Relaxed structures: RbTlS

Films of RbTlS with (11-20) faces were cut to different thicknesses. Each has the bulk's composition, and bare surfaces. Indices refer to the conventional cell of the ordered crystal (P3m1). The in-plane lattice was held at the bulk's, and all atoms relaxed.

RbTlS (P3m1), relaxed in HSE06:
{"group": "P3m1", "cell": {"a": 4.361, "c": 6.426}, "sites": [["Rb", "1b", "1/3", "2/3", 0.0028], ["S", "1a", 0, 0, 0.6962], ["Tl", "1c", "2/3", "1/3", 0.4769]]}

RbTlS (P3m1), relaxed in r2SCAN+D3(BJ)-ATM:
{"group": "P3m1", "cell": {"a": 4.297, "c": 6.322}, "sites": [["Rb", "1b", "1/3", "2/3", 0.0113], ["S", "1a", 0, 0, 0.695], ["Tl", "1c", "2/3", "1/3", 0.4696]]}

The (11-20) surface of RbTlS (P3m1), 4.3 Å film, relaxed in HSE06:
6
Lattice="6.428 0 0 0 7.553 0 0 0 15.1384" pbc="T T F"
Rb 0.008 3.992 6.181
Tl 3.383 0.991 6.598
S 1.907 6.346 6.894
S 1.907 2.569 8.245
Tl 3.383 4.768 8.54
Rb 0.008 0.216 8.957

The (11-20) surface of RbTlS (P3m1), 4.3 Å film, relaxed in PBEsol:
6
Lattice="6.2958 0 0 0 7.4071 0 0 0 15.1384" pbc="T T F"
Rb 6.274 3.869 6.202
Tl 3.365 1.001 6.696
S 1.845 6.241 6.834
S 1.845 2.537 8.305
Tl 3.365 4.704 8.442
Rb 6.274 0.166 8.936

The (11-20) surface of RbTlS (P3m1), 4.3 Å film, relaxed in r2SCAN:
6
Lattice="6.3639 0 0 0 7.5076 0 0 0 15.1384" pbc="T T F"
Rb 6.329 3.941 6.184
Tl 3.389 1.005 6.637
S 1.891 6.315 6.851
S 1.891 2.561 8.287
Tl 3.389 4.759 8.501
Rb 6.329 0.187 8.955

The (11-20) surface of RbTlS (P3m1), 4.3 Å film, relaxed in r2SCAN+D3(BJ)-ATM:
6
Lattice="6.3205 0 0 0 7.4421 0 0 0 15.1384" pbc="T T F"
Rb 6.277 3.885 6.177
Tl 3.371 1.017 6.62
S 1.882 6.261 6.826
S 1.882 2.54 8.312
Tl 3.371 4.738 8.518
Rb 6.277 0.164 8.962

The (11-20) surface of RbTlS (P3m1), 6.4 Å film, relaxed in HSE06:
9
Lattice="6.428 0 0 0 7.553 0 0 0 17.2769" pbc="T T F"
Rb 0.006 4 6.252
Tl 3.192 1.171 6.515
S 2.176 6.306 6.561
S 1.698 2.511 8.638
Tl 3.419 4.893 8.638
Rb 0.027 7.406 8.638
S 2.176 6.306 10.716
Tl 3.192 1.171 10.761
Rb 0.006 4 11.025

The (11-20) surface of RbTlS (P3m1), 6.4 Å film, relaxed in PBEsol:
9
Lattice="6.2958 0 0 0 7.4071 0 0 0 17.2769" pbc="T T F"
Rb 6.236 3.943 6.264
Tl 3.172 1.195 6.616
S 2.19 6.17 6.574
S 1.581 2.471 8.638
Tl 3.358 4.742 8.638
Rb 0.021 7.207 8.638
Tl 3.172 1.195 10.661
S 2.19 6.17 10.703
Rb 6.236 3.943 11.013

The (11-20) surface of RbTlS (P3m1), 6.4 Å film, relaxed in r2SCAN:
9
Lattice="6.3639 0 0 0 7.5076 0 0 0 17.2769" pbc="T T F"
Rb 6.317 3.995 6.222
Tl 3.204 1.196 6.586
S 2.21 6.267 6.559
S 1.605 2.5 8.638
Tl 3.401 4.81 8.638
Rb 6.358 7.311 8.638
Tl 3.204 1.196 10.691
S 2.21 6.267 10.718
Rb 6.317 3.995 11.055

The (11-20) surface of RbTlS (P3m1), 6.4 Å film, relaxed in r2SCAN+D3(BJ)-ATM:
9
Lattice="6.3205 0 0 0 7.4421 0 0 0 17.2769" pbc="T T F"
Rb 6.245 3.97 6.211
Tl 3.195 1.207 6.6
S 2.22 6.206 6.555
S 1.566 2.481 8.638
Tl 3.389 4.744 8.638
Rb 6.311 7.22 8.638
Tl 3.195 1.207 10.677
S 2.22 6.206 10.722
Rb 6.245 3.97 11.066

The (11-20) surface of RbTlS (P3m1), 8.6 Å film, relaxed in HSE06:
12
Lattice="6.428 0 0 0 7.553 0 0 0 19.4153" pbc="T T F"
Rb 0.082 4.18 6.135
Tl 3.32 1.269 6.672
S 2.473 6.277 6.752
S 1.543 2.529 8.416
Rb 6.356 7.359 8.465
Tl 3.249 4.822 8.943
Tl 3.249 1.045 10.473
Rb 6.356 3.583 10.951
S 1.543 6.305 10.999
S 2.473 2.501 12.663
Tl 3.32 5.045 12.743
Rb 0.082 0.404 13.28

The (11-20) surface of RbTlS (P3m1), 8.6 Å film, relaxed in PBEsol:
12
Lattice="6.2958 0 0 0 7.4071 0 0 0 19.4153" pbc="T T F"
Rb 6.267 4.142 6.251
S 2.554 6.121 6.825
Tl 3.338 1.296 6.878
Rb 6.21 7.167 8.406
S 1.427 2.492 8.472
Tl 3.172 4.707 9.052
Tl 3.172 1.004 10.363
S 1.427 6.195 10.943
Rb 6.21 3.463 11.009
Tl 3.338 4.999 12.538
S 2.554 2.418 12.59
Rb 6.267 0.439 13.165

The (11-20) surface of RbTlS (P3m1), 8.6 Å film, relaxed in r2SCAN:
12
Lattice="6.3639 0 0 0 7.5076 0 0 0 19.4153" pbc="T T F"
Rb 6.331 4.221 6.205
Tl 3.337 1.315 6.753
S 2.593 6.221 6.786
S 1.464 2.508 8.442
Rb 6.268 7.256 8.393
Tl 3.224 4.756 9.023
Tl 3.224 1.002 10.392
Rb 6.268 3.502 11.022
S 1.464 6.262 10.973
S 2.593 2.467 12.63
Tl 3.337 5.069 12.662
Rb 6.331 0.467 13.21

The (11-20) surface of RbTlS (P3m1), 8.6 Å film, relaxed in r2SCAN+D3(BJ)-ATM:
12
Lattice="6.3205 0 0 0 7.4421 0 0 0 19.4153" pbc="T T F"
Rb 6.237 4.199 6.221
Tl 3.332 1.327 6.768
S 2.619 6.158 6.793
S 1.437 2.489 8.448
Rb 6.221 7.171 8.379
Tl 3.212 4.703 9.045
Tl 3.212 0.982 10.37
Rb 6.221 3.45 11.036
S 1.437 6.21 10.968
S 2.619 2.437 12.622
Tl 3.332 5.048 12.648
Rb 6.237 0.478 13.195

The (11-20) surface of RbTlS (P3m1), 10.7 Å film, relaxed in HSE06:
15
Lattice="6.428 0 0 0 7.553 0 0 0 21.5537" pbc="T T F"
Rb 0.053 4.027 6.172
Tl 3.294 1.176 6.481
S 2.208 6.322 6.551
S 1.792 2.513 8.486
Rb 6.419 7.47 8.514
Tl 3.379 4.952 8.664
Tl 3.226 1.244 10.777
Rb 6.35 3.75 10.777
S 1.904 6.288 10.777
Tl 3.379 4.952 12.89
Rb 6.419 7.47 13.039
S 1.792 2.513 13.068
S 2.208 6.322 15.002
Tl 3.294 1.176 15.073
Rb 0.053 4.027 15.382

The (11-20) surface of RbTlS (P3m1), 10.7 Å film, relaxed in PBEsol:
15
Lattice="6.2958 0 0 0 7.4071 0 0 0 21.5537" pbc="T T F"
Rb 6.275 3.959 6.27
Tl 3.292 1.174 6.608
S 2.193 6.189 6.603
S 1.741 2.47 8.544
Rb 6.267 7.309 8.542
Tl 3.331 4.845 8.716
Tl 3.182 1.237 10.777
Rb 6.174 3.673 10.777
S 1.865 6.16 10.777
Tl 3.331 4.845 12.838
S 1.741 2.47 13.009
Rb 6.267 7.309 13.012
Tl 3.292 1.174 14.946
S 2.193 6.189 14.95
Rb 6.275 3.959 15.283

The (11-20) surface of RbTlS (P3m1), 10.7 Å film, relaxed in r2SCAN:
15
Lattice="6.3639 0 0 0 7.5076 0 0 0 21.5537" pbc="T T F"
Rb 0.001 4.042 6.189
Tl 3.319 1.211 6.538
S 2.271 6.285 6.566
S 1.753 2.493 8.502
Rb 6.315 7.399 8.482
Tl 3.363 4.903 8.715
Tl 3.197 1.215 10.777
Rb 6.236 3.691 10.777
S 1.838 6.24 10.777
Tl 3.363 4.903 12.839
S 1.753 2.493 13.051
Rb 6.315 7.399 13.072
Tl 3.319 1.211 15.016
S 2.271 6.285 14.988
Rb 0.001 4.042 15.365

The (11-20) surface of RbTlS (P3m1), 10.7 Å film, relaxed in r2SCAN+D3(BJ)-ATM:
15
Lattice="6.3205 0 0 0 7.4421 0 0 0 21.5537" pbc="T T F"
Rb 6.287 4.026 6.214
Tl 3.318 1.222 6.55
S 2.288 6.226 6.576
S 1.739 2.47 8.513
Rb 6.26 7.324 8.477
Tl 3.35 4.855 8.741
Tl 3.184 1.191 10.777
Rb 6.176 3.636 10.777
S 1.802 6.182 10.777
Tl 3.35 4.855 12.813
S 1.739 2.47 13.041
Rb 6.26 7.324 13.076
Tl 3.318 1.222 15.004
S 2.288 6.226 14.978
Rb 6.287 4.026 15.34
